Relaxed crystal structures

Tb6OsO12 (R-3), relaxed in r2SCAN:
{"group": "R-3", "cell": {"a": 9.801, "c": 9.362}, "sites": [["Tb", "18f", 0.043, 0.255, 0.644], ["Os", "3a", 0, 0, 0], ["O", "18f", 0.0336, 0.2239, 0.4011], ["O", "18f", 0.0397, 0.184, 0.8896]]}

Tb2Tc2O7 (Fd-3m), relaxed in r2SCAN:
{"group": "Fd-3m", "origin": 2, "cell": {"a": 10.244}, "sites": [["Tb", "16d", 0.5, 0.5, 0.5], ["Tc", "16c", 0, 0, 0], ["O", "48f", 0.3357, 0.125, 0.125], ["O", "8b", 0.375, 0.375, 0.375]]}

Tb2Ru2O7 (Fd-3m), relaxed in r2SCAN:
{"group": "Fd-3m", "origin": 2, "cell": {"a": 10.174}, "sites": [["Tb", "16d", 0.5, 0.5, 0.5], ["Ru", "16c", 0, 0, 0], ["O", "48f", 0.3357, 0.125, 0.125], ["O", "8b", 0.375, 0.375, 0.375]]}

Tb2Ru2O7 (Fd-3m), relaxed in r2SCAN+U:
{"group": "Fd-3m", "origin": 2, "cell": {"a": 10.186}, "sites": [["Tb", "16d", 0.5, 0.5, 0.5], ["Ru", "16c", 0, 0, 0], ["O", "48f", 0.3365, 0.125, 0.125], ["O", "8b", 0.375, 0.375, 0.375]]}

TbRuO4 (P21/c), relaxed in r2SCAN:
{"group": "P2_1/c", "cell": {"a": 7.445, "b": 5.316, "c": 7.401, "beta": 99.48}, "sites": [["Tb", "4e", 0.3446, 0.7821, 0.104], ["Ru", "4e", 0.1638, 0.2715, 0.3019], ["O", "4e", 0.1689, 0.137, 0.0558], ["O", "4e", 0.0622, 0.5997, 0.1997], ["O", "4e", 0.3885, 0.482, 0.3255], ["O", "4e", 0.318, -0.0024, 0.3769]]}

Tb2Mn2O5 (Cm), relaxed in r2SCAN:
{"group": "Cm", "cell": {"a": 18.136, "b": 3.466, "c": 4.14, "beta": 102.61}, "sites": [["Tb", "2a", 0, 0, 0], ["Tb", "2a", 0.3711, 0, 0.3764], ["Mn", "2a", 0.1645, 0, 0.2058], ["Mn", "2a", 0.7469, 0, 0.7617], ["O", "2a", 0.1939, 0, 0.7179], ["O", "2a", 0.4114, 0, 0.915], ["O", "2a", 0.5888, 0, 0.1067], ["O", "2a", 0.7816, 0, 0.2909], ["O", "2a", 0.9546, 0, 0.4566]]}

TbOsO4 (P21/c), relaxed in r2SCAN:
{"group": "P2_1/c", "cell": {"a": 7.51, "b": 5.342, "c": 7.407, "beta": 99.17}, "sites": [["Tb", "4e", 0.3459, 0.7811, 0.1065], ["Os", "4e", 0.1637, 0.2724, 0.3009], ["O", "4e", 0.1701, 0.1357, 0.0561], ["O", "4e", 0.0609, 0.5951, 0.2004], ["O", "4e", 0.3889, 0.4779, 0.3248], ["O", "4e", 0.3141, 0.9918, 0.3787]]}
